Relaxed structures from a DFT study of the reaction InCl(g) → InCl* (adsorption of a growth species) on clean GaP(001)-2×4 with mixed dimers

They can include metastable forms, forms that only their symmetry keeps from distorting, and reference structures, such as a clean host or a free molecule. Many lattices were held, and may come from another functional. Learned potentials proposed many of the starting structures, and made any amorphous part.

A slab (1 Cl, 50 Ga, 24 H, 1 In and 50 P atoms), relaxed in r2SCAN+rVV10 with the first 56 atoms held:
126
Lattice="15.3776 0 0 0 15.3776 0 0 0 25" pbc="T T F"
H 0.835 0 6
H 3.01 0 6
H 6.854 0 6
H 8.524 0 6
H 10.698 0 6
H 14.543 0 6
H 3.01 3.844 6
H 4.679 3.844 6
H 6.854 3.844 6
H 10.698 3.844 6
H 12.368 3.844 6
H 14.543 3.844 6
H 0.835 7.689 6
H 3.01 7.689 6
H 6.854 7.689 6
H 8.524 7.689 6
H 10.698 7.689 6
H 14.543 7.689 6
H 3.01 11.533 6
H 4.679 11.533 6
H 6.854 11.533 6
H 10.698 11.533 6
H 12.368 11.533 6
H 14.543 11.533 6
P 1.922 0 6.929
P 5.767 0 6.929
P 9.611 0 6.929
P 13.455 0 6.929
P 1.922 3.844 6.929
P 5.767 3.844 6.929
P 9.611 3.844 6.929
P 13.455 3.844 6.929
P 1.922 7.689 6.929
P 5.767 7.689 6.929
P 9.611 7.689 6.929
P 13.455 7.689 6.929
P 1.922 11.533 6.929
P 5.767 11.533 6.929
P 9.611 11.533 6.929
P 13.455 11.533 6.929
Ga 1.922 1.922 8.288
Ga 5.767 1.922 8.288
Ga 9.611 1.922 8.288
Ga 13.455 1.922 8.288
Ga 1.922 5.767 8.288
Ga 5.767 5.767 8.288
Ga 9.611 5.767 8.288
Ga 13.455 5.767 8.288
Ga 1.922 9.611 8.288
Ga 5.767 9.611 8.288
Ga 9.611 9.611 8.288
Ga 13.455 9.611 8.288
Ga 1.922 13.455 8.288
Ga 5.767 13.455 8.288
Ga 9.611 13.455 8.288
Ga 13.455 13.455 8.288
P 3.851 1.922 9.617
P 11.56 1.908 9.617
P 7.703 1.981 9.631
P 7.704 5.719 9.606
P 3.85 5.767 9.621
P 11.564 5.77 9.632
P 3.854 9.612 9.609
P 11.565 9.601 9.624
P 7.705 9.659 9.632
P 7.704 13.41 9.604
P 3.85 13.467 9.626
P 11.56 13.465 9.63
P 0.017 1.958 9.729
P 0.017 5.715 9.73
P 0.016 9.653 9.721
P 0.017 13.429 9.736
Ga 3.904 0.013 10.947
Ga 3.943 7.696 10.911
Ga 7.732 7.674 10.894
Ga 7.731 15.372 10.888
Ga 11.658 0.008 10.961
Ga 3.901 3.842 11.008
Ga 11.528 3.826 10.993
Ga 7.744 3.871 11.045
Ga 11.655 7.693 10.953
Ga 3.909 11.528 10.987
Ga 11.531 11.526 10.994
Ga 7.764 11.553 11.03
Ga 0.034 0.011 11.121
Ga 0.052 7.685 11.068
Ga 0.086 3.83 11.213
Ga 0.077 11.537 11.19
P 5.825 7.628 12.244
P 9.687 7.638 12.196
P 5.83 15.338 12.226
P 9.676 15.335 12.188
P 5.834 3.896 12.389
P 9.626 3.876 12.405
P 2.086 7.717 12.42
P 5.848 11.573 12.375
P 9.63 11.562 12.415
P 2.052 0.042 12.498
P 13.391 3.812 12.529
P 13.401 11.506 12.531
P 13.452 0.039 12.561
P 2.093 3.829 12.56
P 13.484 7.713 12.578
P 2.077 11.516 12.566
Ga 12.361 5.767 13.428
Ga 3.098 13.501 13.406
Ga 12.38 13.48 13.414
Ga 3.226 1.915 13.528
Ga 3.27 9.605 13.54
Ga 9.536 1.837 13.61
Ga 5.901 1.862 13.616
Ga 12.233 1.912 13.563
Ga 5.991 9.542 13.586
Ga 9.531 9.515 13.605
Ga 12.235 9.605 13.566
Ga 2.907 5.803 13.67
Ga 5.466 5.82 13.834
Ga 9.826 5.833 13.813
Ga 5.608 13.519 13.808
Ga 9.864 13.531 13.802
Ga 7.643 6.746 14.718
In 0.374 8.445 14.663
Ga 7.732 14.486 14.729
P 7.727 1.449 15.112
P 7.745 9.105 15.114
Cl 1.415 6.02 15.482

A slab (1 Cl, 50 Ga, 24 H, 1 In and 50 P atoms), relaxed in r2SCAN+rVV10 with the first 56 atoms held:
126
Lattice="15.3776 0 0 0 15.3776 0 0 0 25" pbc="T T F"
H 0.835 0 6
H 3.01 0 6
H 6.854 0 6
H 8.524 0 6
H 10.698 0 6
H 14.543 0 6
H 3.01 3.844 6
H 4.679 3.844 6
H 6.854 3.844 6
H 10.698 3.844 6
H 12.368 3.844 6
H 14.543 3.844 6
H 0.835 7.689 6
H 3.01 7.689 6
H 6.854 7.689 6
H 8.524 7.689 6
H 10.698 7.689 6
H 14.543 7.689 6
H 3.01 11.533 6
H 4.679 11.533 6
H 6.854 11.533 6
H 10.698 11.533 6
H 12.368 11.533 6
H 14.543 11.533 6
P 1.922 0 6.929
P 5.767 0 6.929
P 9.611 0 6.929
P 13.455 0 6.929
P 1.922 3.844 6.929
P 5.767 3.844 6.929
P 9.611 3.844 6.929
P 13.455 3.844 6.929
P 1.922 7.689 6.929
P 5.767 7.689 6.929
P 9.611 7.689 6.929
P 13.455 7.689 6.929
P 1.922 11.533 6.929
P 5.767 11.533 6.929
P 9.611 11.533 6.929
P 13.455 11.533 6.929
Ga 1.922 1.922 8.288
Ga 5.767 1.922 8.288
Ga 9.611 1.922 8.288
Ga 13.455 1.922 8.288
Ga 1.922 5.767 8.288
Ga 5.767 5.767 8.288
Ga 9.611 5.767 8.288
Ga 13.455 5.767 8.288
Ga 1.922 9.611 8.288
Ga 5.767 9.611 8.288
Ga 9.611 9.611 8.288
Ga 13.455 9.611 8.288
Ga 1.922 13.455 8.288
Ga 5.767 13.455 8.288
Ga 9.611 13.455 8.288
Ga 13.455 13.455 8.288
P 3.85 1.908 9.617
P 11.559 1.918 9.617
P 7.708 1.981 9.63
P 7.706 5.72 9.606
P 3.848 5.767 9.631
P 11.56 5.764 9.621
P 3.846 9.601 9.625
P 11.556 9.608 9.609
P 7.707 9.66 9.632
P 7.704 13.411 9.605
P 3.851 13.457 9.63
P 11.562 13.471 9.627
P 0.023 1.958 9.729
P 0.023 5.716 9.731
P 0.024 9.654 9.721
P 0.022 13.429 9.736
Ga 3.916 7.689 10.95
Ga 7.738 7.674 10.894
Ga 11.615 7.692 10.916
Ga 7.744 15.372 10.888
Ga 3.91 0.002 10.954
Ga 11.662 0.015 10.955
Ga 3.916 3.825 10.997
Ga 11.542 3.838 11.005
Ga 7.788 3.87 11.044
Ga 3.912 11.521 11.003
Ga 11.532 11.53 10.98
Ga 7.765 11.554 11.031
Ga 0.043 0.011 11.12
Ga 0.038 7.688 11.069
Ga 0.074 3.83 11.213
Ga 0.084 11.537 11.19
P 5.83 7.637 12.241
P 9.686 7.63 12.205
P 5.841 15.332 12.227
P 9.687 15.339 12.187
P 5.864 3.872 12.367
P 9.653 3.897 12.425
P 5.856 11.561 12.384
P 9.638 11.572 12.407
P 2.061 0.037 12.507
P 13.392 3.821 12.511
P 2.038 7.71 12.529
P 13.431 7.719 12.468
P 13.406 11.513 12.516
P 13.462 0.039 12.552
P 2.094 3.813 12.578
P 2.082 11.507 12.583
Ga 3.149 5.774 13.426
Ga 3.112 13.493 13.414
Ga 12.394 13.484 13.405
Ga 3.261 1.894 13.549
Ga 12.271 1.923 13.546
Ga 12.227 9.613 13.519
Ga 9.588 1.845 13.61
Ga 5.954 1.851 13.615
Ga 5.975 9.533 13.617
Ga 9.526 9.525 13.587
Ga 3.262 9.593 13.57
Ga 12.597 5.78 13.663
Ga 5.682 5.806 13.817
Ga 10.039 5.839 13.829
Ga 5.627 13.512 13.81
Ga 9.886 13.534 13.8
Ga 7.858 6.746 14.719
In 15.184 8.353 14.702
Ga 7.757 14.482 14.728
P 7.767 1.445 15.111
P 7.768 9.104 15.116
Cl 14.088 5.94 15.484

A slab (1 Cl, 50 Ga, 24 H, 1 In and 50 P atoms), relaxed in r2SCAN+rVV10 with the first 56 atoms held:
126
Lattice="15.3776 0 0 0 15.3776 0 0 0 25" pbc="T T F"
H 0.835 0 6
H 3.01 0 6
H 6.854 0 6
H 8.524 0 6
H 10.698 0 6
H 14.543 0 6
H 3.01 3.844 6
H 4.679 3.844 6
H 6.854 3.844 6
H 10.698 3.844 6
H 12.368 3.844 6
H 14.543 3.844 6
H 0.835 7.689 6
H 3.01 7.689 6
H 6.854 7.689 6
H 8.524 7.689 6
H 10.698 7.689 6
H 14.543 7.689 6
H 3.01 11.533 6
H 4.679 11.533 6
H 6.854 11.533 6
H 10.698 11.533 6
H 12.368 11.533 6
H 14.543 11.533 6
P 1.922 0 6.929
P 5.767 0 6.929
P 9.611 0 6.929
P 13.455 0 6.929
P 1.922 3.844 6.929
P 5.767 3.844 6.929
P 9.611 3.844 6.929
P 13.455 3.844 6.929
P 1.922 7.689 6.929
P 5.767 7.689 6.929
P 9.611 7.689 6.929
P 13.455 7.689 6.929
P 1.922 11.533 6.929
P 5.767 11.533 6.929
P 9.611 11.533 6.929
P 13.455 11.533 6.929
Ga 1.922 1.922 8.288
Ga 5.767 1.922 8.288
Ga 9.611 1.922 8.288
Ga 13.455 1.922 8.288
Ga 1.922 5.767 8.288
Ga 5.767 5.767 8.288
Ga 9.611 5.767 8.288
Ga 13.455 5.767 8.288
Ga 1.922 9.611 8.288
Ga 5.767 9.611 8.288
Ga 9.611 9.611 8.288
Ga 13.455 9.611 8.288
Ga 1.922 13.455 8.288
Ga 5.767 13.455 8.288
Ga 9.611 13.455 8.288
Ga 13.455 13.455 8.288
P 3.85 1.912 9.618
P 11.561 1.911 9.618
P 7.706 1.973 9.626
P 7.705 5.721 9.602
P 3.85 5.773 9.625
P 11.561 5.774 9.626
P 3.849 9.598 9.62
P 11.562 9.595 9.62
P 7.705 9.658 9.628
P 7.705 13.408 9.602
P 3.85 13.463 9.625
P 11.562 13.468 9.626
P 0.02 1.959 9.729
P 0.021 5.739 9.739
P 0.021 9.646 9.729
P 0.02 13.428 9.739
Ga 7.738 7.675 10.894
Ga 7.737 15.366 10.886
Ga 3.908 0.004 10.951
Ga 11.661 0.008 10.958
Ga 3.913 3.835 10.991
Ga 11.531 3.835 10.988
Ga 7.766 3.864 11.028
Ga 3.914 7.69 10.954
Ga 11.658 7.689 10.959
Ga 3.913 11.525 10.985
Ga 11.53 11.527 10.978
Ga 7.765 11.55 11.024
Ga 0.037 0.011 11.119
Ga 0.048 7.701 11.121
Ga 0.08 3.843 11.196
Ga 0.081 11.531 11.189
P 5.84 7.629 12.23
P 9.682 7.626 12.189
P 5.837 15.334 12.227
P 9.68 15.335 12.187
P 5.857 3.881 12.367
P 9.633 3.881 12.405
P 5.854 11.574 12.364
P 9.633 11.571 12.398
P 2.056 0.036 12.503
P 13.397 3.82 12.525
P 2.063 7.706 12.507
P 13.401 11.511 12.522
P 13.456 0.037 12.559
P 2.088 3.826 12.572
P 13.462 7.705 12.555
P 2.084 11.514 12.574
Ga 3.158 5.788 13.429
Ga 12.352 5.777 13.427
Ga 3.113 13.496 13.411
Ga 12.382 13.479 13.409
Ga 3.248 1.904 13.525
Ga 12.245 1.916 13.544
Ga 3.216 9.577 13.509
Ga 12.288 9.586 13.506
Ga 9.558 1.84 13.606
Ga 5.931 1.859 13.61
Ga 5.856 9.542 13.579
Ga 9.647 9.521 13.572
Ga 5.691 5.822 13.817
Ga 9.819 5.84 13.814
Ga 5.622 13.511 13.805
Ga 9.871 13.527 13.795
Ga 7.745 14.486 14.724
Ga 7.755 6.62 15.02
P 7.754 9.07 14.973
P 7.747 1.448 15.11
Cl 7.758 6.434 17.357
In 7.773 9.155 17.739

A slab (1 Cl, 50 Ga, 24 H, 1 In and 50 P atoms), relaxed in r2SCAN+rVV10 with the first 56 atoms held:
126
Lattice="15.3776 0 0 0 15.3776 0 0 0 25" pbc="T T F"
H 0.835 0 6
H 3.01 0 6
H 6.854 0 6
H 8.524 0 6
H 10.698 0 6
H 14.543 0 6
H 3.01 3.844 6
H 4.679 3.844 6
H 6.854 3.844 6
H 10.698 3.844 6
H 12.368 3.844 6
H 14.543 3.844 6
H 0.835 7.689 6
H 3.01 7.689 6
H 6.854 7.689 6
H 8.524 7.689 6
H 10.698 7.689 6
H 14.543 7.689 6
H 3.01 11.533 6
H 4.679 11.533 6
H 6.854 11.533 6
H 10.698 11.533 6
H 12.368 11.533 6
H 14.543 11.533 6
P 1.922 0 6.929
P 5.767 0 6.929
P 9.611 0 6.929
P 13.455 0 6.929
P 1.922 3.844 6.929
P 5.767 3.844 6.929
P 9.611 3.844 6.929
P 13.455 3.844 6.929
P 1.922 7.689 6.929
P 5.767 7.689 6.929
P 9.611 7.689 6.929
P 13.455 7.689 6.929
P 1.922 11.533 6.929
P 5.767 11.533 6.929
P 9.611 11.533 6.929
P 13.455 11.533 6.929
Ga 1.922 1.922 8.288
Ga 5.767 1.922 8.288
Ga 9.611 1.922 8.288
Ga 13.455 1.922 8.288
Ga 1.922 5.767 8.288
Ga 5.767 5.767 8.288
Ga 9.611 5.767 8.288
Ga 13.455 5.767 8.288
Ga 1.922 9.611 8.288
Ga 5.767 9.611 8.288
Ga 9.611 9.611 8.288
Ga 13.455 9.611 8.288
Ga 1.922 13.455 8.288
Ga 5.767 13.455 8.288
Ga 9.611 13.455 8.288
Ga 13.455 13.455 8.288
P 3.849 1.901 9.618
P 11.561 1.914 9.621
P 7.706 1.973 9.628
P 7.705 5.724 9.606
P 3.851 5.757 9.618
P 11.563 5.78 9.637
P 3.848 9.606 9.615
P 11.563 9.61 9.619
P 7.706 9.665 9.63
P 7.704 13.406 9.603
P 3.851 13.454 9.62
P 11.56 13.468 9.629
P 0.018 1.955 9.729
P 0.019 5.728 9.73
P 0.02 9.658 9.728
P 0.02 13.425 9.74
Ga 3.949 7.684 10.912
Ga 7.723 7.683 10.892
Ga 3.907 15.368 10.949
Ga 7.734 15.364 10.887
Ga 11.66 0.01 10.961
Ga 3.914 3.82 10.986
Ga 11.529 3.835 10.997
Ga 7.765 3.866 11.029
Ga 11.649 7.71 10.954
Ga 3.908 11.524 11.002
Ga 11.531 11.529 10.996
Ga 7.745 11.556 11.04
Ga 0.04 0.007 11.123
Ga 0.043 7.695 11.081
Ga 0.076 3.837 11.193
Ga 0.084 11.538 11.212
P 5.827 7.651 12.239
P 9.679 7.654 12.197
P 5.834 15.322 12.228
P 9.679 15.336 12.188
P 5.853 3.863 12.37
P 9.628 3.881 12.416
P 2.086 7.72 12.448
P 5.839 11.544 12.377
P 9.624 11.572 12.408
P 2.058 0.024 12.501
P 13.399 3.817 12.535
P 13.395 11.507 12.53
P 13.455 0.039 12.561
P 2.081 3.803 12.569
P 13.476 7.738 12.574
P 2.099 11.5 12.56
Ga 3.143 5.77 13.379
Ga 12.372 5.784 13.416
Ga 3.099 13.472 13.418
Ga 12.384 13.476 13.412
Ga 3.249 1.876 13.535
Ga 5.93 1.839 13.614
Ga 9.542 1.833 13.613
Ga 12.238 1.907 13.56
Ga 9.448 9.535 13.597
Ga 12.209 9.621 13.585
Ga 5.72 9.536 13.662
Ga 5.641 5.807 13.794
Ga 9.848 5.847 13.807
Ga 3.084 9.596 13.751
Ga 5.615 13.485 13.8
Ga 9.871 13.531 13.804
Ga 7.721 6.818 14.738
In 0.347 7.161 14.749
Ga 7.731 14.467 14.729
P 7.738 1.436 15.118
P 7.656 9.146 15.102
Cl 1.597 9.44 15.594

A slab (1 Cl, 50 Ga, 24 H, 1 In and 50 P atoms), relaxed in r2SCAN+rVV10 with the first 56 atoms held:
126
Lattice="15.3776 0 0 0 15.3776 0 0 0 25" pbc="T T F"
H 0.835 0 6
H 3.01 0 6
H 6.854 0 6
H 8.524 0 6
H 10.698 0 6
H 14.543 0 6
H 3.01 3.844 6
H 4.679 3.844 6
H 6.854 3.844 6
H 10.698 3.844 6
H 12.368 3.844 6
H 14.543 3.844 6
H 0.835 7.689 6
H 3.01 7.689 6
H 6.854 7.689 6
H 8.524 7.689 6
H 10.698 7.689 6
H 14.543 7.689 6
H 3.01 11.533 6
H 4.679 11.533 6
H 6.854 11.533 6
H 10.698 11.533 6
H 12.368 11.533 6
H 14.543 11.533 6
P 1.922 0 6.929
P 5.767 0 6.929
P 9.611 0 6.929
P 13.455 0 6.929
P 1.922 3.844 6.929
P 5.767 3.844 6.929
P 9.611 3.844 6.929
P 13.455 3.844 6.929
P 1.922 7.689 6.929
P 5.767 7.689 6.929
P 9.611 7.689 6.929
P 13.455 7.689 6.929
P 1.922 11.533 6.929
P 5.767 11.533 6.929
P 9.611 11.533 6.929
P 13.455 11.533 6.929
Ga 1.922 1.922 8.288
Ga 5.767 1.922 8.288
Ga 9.611 1.922 8.288
Ga 13.455 1.922 8.288
Ga 1.922 5.767 8.288
Ga 5.767 5.767 8.288
Ga 9.611 5.767 8.288
Ga 13.455 5.767 8.288
Ga 1.922 9.611 8.288
Ga 5.767 9.611 8.288
Ga 9.611 9.611 8.288
Ga 13.455 9.611 8.288
Ga 1.922 13.455 8.288
Ga 5.767 13.455 8.288
Ga 9.611 13.455 8.288
Ga 13.455 13.455 8.288
P 3.848 1.905 9.621
P 11.561 1.9 9.616
P 7.705 1.974 9.629
P 7.705 5.718 9.604
P 3.848 5.768 9.638
P 11.56 5.781 9.621
P 3.85 9.602 9.621
P 11.562 9.602 9.618
P 7.705 9.666 9.628
P 7.706 13.416 9.603
P 3.853 13.463 9.63
P 11.56 13.466 9.62
P 0.021 1.941 9.728
P 0.021 5.75 9.73
P 0.022 9.651 9.728
P 0.021 13.43 9.741
Ga 7.737 7.679 10.882
Ga 7.759 15.37 10.899
Ga 3.909 0.004 10.962
Ga 3.922 3.819 10.996
Ga 11.479 3.833 10.958
Ga 7.773 3.863 11.034
Ga 3.906 7.696 10.956
Ga 11.661 7.698 10.952
Ga 3.917 11.526 10.998
Ga 11.533 11.53 10.983
Ga 7.772 11.561 11.029
Ga 11.664 15.375 10.96
Ga 0.042 0 11.145
Ga 0.048 7.707 11.117
Ga 0.081 3.843 11.151
Ga 0.084 11.535 11.196
P 5.838 7.646 12.229
P 9.681 7.645 12.182
P 5.846 15.336 12.23
P 9.698 15.342 12.193
P 5.858 3.875 12.387
P 9.635 3.855 12.418
P 5.863 11.574 12.373
P 9.639 11.567 12.405
P 2.067 0.035 12.515
P 13.444 0.039 12.536
P 13.369 3.822 12.473
P 2.055 7.736 12.513
P 13.403 11.509 12.521
P 2.066 3.802 12.6
P 13.464 7.733 12.551
P 2.092 11.514 12.581
Ga 3.108 5.808 13.406
Ga 12.351 5.815 13.391
Ga 3.131 13.492 13.42
Ga 12.409 13.484 13.413
Ga 12.247 9.608 13.534
Ga 6.066 1.848 13.608
Ga 3.302 1.862 13.59
Ga 5.951 9.55 13.61
Ga 9.567 9.524 13.601
Ga 3.261 9.6 13.551
Ga 9.77 1.821 13.66
Ga 12.41 1.897 13.749
Ga 5.619 5.823 13.809
Ga 9.837 5.825 13.779
Ga 5.652 13.517 13.817
Ga 9.905 13.527 13.793
Ga 7.736 6.798 14.732
Ga 7.797 14.486 14.73
In 15.123 4.367 14.765
P 7.852 1.445 15.11
P 7.759 9.137 15.112
Cl 13.909 2.07 15.589

A slab (1 Cl, 50 Ga, 24 H, 1 In and 50 P atoms), relaxed in r2SCAN+rVV10 with the first 56 atoms held:
126
Lattice="15.3776 0 0 0 15.3776 0 0 0 25" pbc="T T F"
H 0.835 0 6
H 3.01 0 6
H 6.854 0 6
H 8.524 0 6
H 10.698 0 6
H 14.543 0 6
H 3.01 3.844 6
H 4.679 3.844 6
H 6.854 3.844 6
H 10.698 3.844 6
H 12.368 3.844 6
H 14.543 3.844 6
H 0.835 7.689 6
H 3.01 7.689 6
H 6.854 7.689 6
H 8.524 7.689 6
H 10.698 7.689 6
H 14.543 7.689 6
H 3.01 11.533 6
H 4.679 11.533 6
H 6.854 11.533 6
H 10.698 11.533 6
H 12.368 11.533 6
H 14.543 11.533 6
P 1.922 0 6.929
P 5.767 0 6.929
P 9.611 0 6.929
P 13.455 0 6.929
P 1.922 3.844 6.929
P 5.767 3.844 6.929
P 9.611 3.844 6.929
P 13.455 3.844 6.929
P 1.922 7.689 6.929
P 5.767 7.689 6.929
P 9.611 7.689 6.929
P 13.455 7.689 6.929
P 1.922 11.533 6.929
P 5.767 11.533 6.929
P 9.611 11.533 6.929
P 13.455 11.533 6.929
Ga 1.922 1.922 8.288
Ga 5.767 1.922 8.288
Ga 9.611 1.922 8.288
Ga 13.455 1.922 8.288
Ga 1.922 5.767 8.288
Ga 5.767 5.767 8.288
Ga 9.611 5.767 8.288
Ga 13.455 5.767 8.288
Ga 1.922 9.611 8.288
Ga 5.767 9.611 8.288
Ga 9.611 9.611 8.288
Ga 13.455 9.611 8.288
Ga 1.922 13.455 8.288
Ga 5.767 13.455 8.288
Ga 9.611 13.455 8.288
Ga 13.455 13.455 8.288
P 3.847 1.92 9.629
P 11.559 1.9 9.611
P 7.709 1.971 9.624
P 7.706 5.721 9.601
P 3.846 5.768 9.633
P 11.559 5.776 9.621
P 3.846 9.587 9.627
P 11.557 9.608 9.611
P 7.708 9.668 9.623
P 7.705 13.41 9.603
P 3.851 13.459 9.629
P 11.561 13.466 9.628
P 0.025 1.948 9.729
P 0.024 5.737 9.74
P 0.024 9.65 9.73
P 0.021 13.426 9.74
Ga 7.739 7.685 10.877
Ga 11.644 7.703 10.936
Ga 7.736 15.367 10.888
Ga 3.909 0.005 10.952
Ga 11.665 0.005 10.96
Ga 3.905 3.847 11.019
Ga 11.522 3.827 10.966
Ga 7.771 3.862 11.022
Ga 3.889 7.674 10.971
Ga 3.911 11.515 10.993
Ga 11.53 11.526 10.988
Ga 7.762 11.556 11.031
Ga 0.048 0.004 11.128
Ga 0.062 7.704 11.115
Ga 0.099 3.83 11.186
Ga 0.084 11.533 11.199
P 9.682 7.637 12.188
P 5.841 7.652 12.211
P 5.837 15.33 12.23
P 9.683 15.333 12.186
P 5.868 3.863 12.363
P 9.639 3.881 12.408
P 5.854 11.561 12.374
P 9.632 11.565 12.406
P 2.064 0.037 12.51
P 13.388 3.799 12.482
P 13.443 7.741 12.511
P 13.398 11.505 12.526
P 13.46 0.035 12.559
P 2.089 3.857 12.633
P 2.062 7.68 12.561
P 2.088 11.498 12.58
Ga 12.4 5.783 13.418
Ga 3.111 13.483 13.411
Ga 12.385 13.474 13.41
Ga 5.926 1.848 13.621
Ga 9.539 1.835 13.601
Ga 3.239 1.906 13.563
Ga 12.238 1.904 13.554
Ga 5.938 9.536 13.614
Ga 9.545 9.52 13.601
Ga 3.244 9.568 13.564
Ga 12.238 9.603 13.55
Ga 3.173 5.803 13.699
Ga 5.668 5.815 13.747
Ga 9.877 5.836 13.817
Ga 5.621 13.502 13.806
Ga 9.873 13.526 13.799
In 0.051 5.754 14.426
Ga 7.748 6.787 14.727
Ga 7.743 14.474 14.729
P 7.745 1.44 15.116
P 7.753 9.13 15.116
Cl 2.288 5.852 15.893

A slab (1 Cl, 50 Ga, 24 H, 1 In and 50 P atoms), relaxed in r2SCAN+rVV10 with the first 56 atoms held:
126
Lattice="15.3776 0 0 0 15.3776 0 0 0 25" pbc="T T F"
H 0.835 0 6
H 3.01 0 6
H 6.854 0 6
H 8.524 0 6
H 10.698 0 6
H 14.543 0 6
H 3.01 3.844 6
H 4.679 3.844 6
H 6.854 3.844 6
H 10.698 3.844 6
H 12.368 3.844 6
H 14.543 3.844 6
H 0.835 7.689 6
H 3.01 7.689 6
H 6.854 7.689 6
H 8.524 7.689 6
H 10.698 7.689 6
H 14.543 7.689 6
H 3.01 11.533 6
H 4.679 11.533 6
H 6.854 11.533 6
H 10.698 11.533 6
H 12.368 11.533 6
H 14.543 11.533 6
P 1.922 0 6.929
P 5.767 0 6.929
P 9.611 0 6.929
P 13.455 0 6.929
P 1.922 3.844 6.929
P 5.767 3.844 6.929
P 9.611 3.844 6.929
P 13.455 3.844 6.929
P 1.922 7.689 6.929
P 5.767 7.689 6.929
P 9.611 7.689 6.929
P 13.455 7.689 6.929
P 1.922 11.533 6.929
P 5.767 11.533 6.929
P 9.611 11.533 6.929
P 13.455 11.533 6.929
Ga 1.922 1.922 8.288
Ga 5.767 1.922 8.288
Ga 9.611 1.922 8.288
Ga 13.455 1.922 8.288
Ga 1.922 5.767 8.288
Ga 5.767 5.767 8.288
Ga 9.611 5.767 8.288
Ga 13.455 5.767 8.288
Ga 1.922 9.611 8.288
Ga 5.767 9.611 8.288
Ga 9.611 9.611 8.288
Ga 13.455 9.611 8.288
Ga 1.922 13.455 8.288
Ga 5.767 13.455 8.288
Ga 9.611 13.455 8.288
Ga 13.455 13.455 8.288
P 3.85 1.912 9.619
P 11.562 1.904 9.617
P 7.705 1.969 9.622
P 7.705 5.724 9.596
P 3.849 5.782 9.623
P 11.561 5.783 9.624
P 3.849 9.609 9.617
P 11.559 9.593 9.623
P 7.707 9.66 9.63
P 7.704 13.399 9.602
P 3.854 13.462 9.632
P 11.561 13.454 9.628
P 0.021 1.957 9.728
P 0.019 5.74 9.739
P 0.02 9.645 9.731
P 0.021 13.426 9.74
Ga 7.732 7.674 10.894
Ga 7.732 15.36 10.875
Ga 3.916 0.005 10.956
Ga 3.909 3.842 10.98
Ga 11.54 3.84 10.968
Ga 7.763 3.865 11.011
Ga 3.899 7.704 10.95
Ga 11.653 7.693 10.97
Ga 3.919 11.524 11.002
Ga 7.765 11.549 11.038
Ga 11.526 11.514 10.996
Ga 11.666 15.373 10.951
Ga 0.049 0.011 11.116
Ga 0.042 7.698 11.13
Ga 0.083 3.842 11.191
Ga 0.082 11.53 11.197
P 9.672 7.638 12.202
P 5.826 7.654 12.216
P 5.849 15.345 12.236
P 9.677 15.309 12.168
P 5.856 3.899 12.347
P 9.638 3.882 12.371
P 5.862 11.563 12.392
P 9.628 11.551 12.423
P 2.062 0.038 12.507
P 13.399 3.825 12.518
P 2.058 7.719 12.508
P 13.398 11.493 12.529
P 13.462 0.028 12.554
P 2.088 3.833 12.569
P 13.453 7.716 12.561
P 2.088 11.502 12.58
Ga 3.151 5.805 13.418
Ga 12.352 5.784 13.42
Ga 3.106 13.485 13.408
Ga 12.396 13.463 13.407
Ga 9.606 1.827 13.542
Ga 3.242 1.915 13.512
Ga 12.265 1.914 13.5
Ga 3.263 9.571 13.547
Ga 5.91 1.889 13.593
Ga 5.961 9.525 13.628
Ga 9.53 9.505 13.631
Ga 12.231 9.582 13.56
Ga 5.677 5.842 13.783
Ga 9.799 5.838 13.798
Ga 5.617 13.52 13.808
Ga 9.889 13.524 13.798
Ga 7.757 14.482 14.741
Ga 7.666 6.718 15.024
P 7.777 1.507 15.067
P 7.748 9.123 15.155
In 9.4 4.006 16.227
Cl 7.677 5.884 17.211
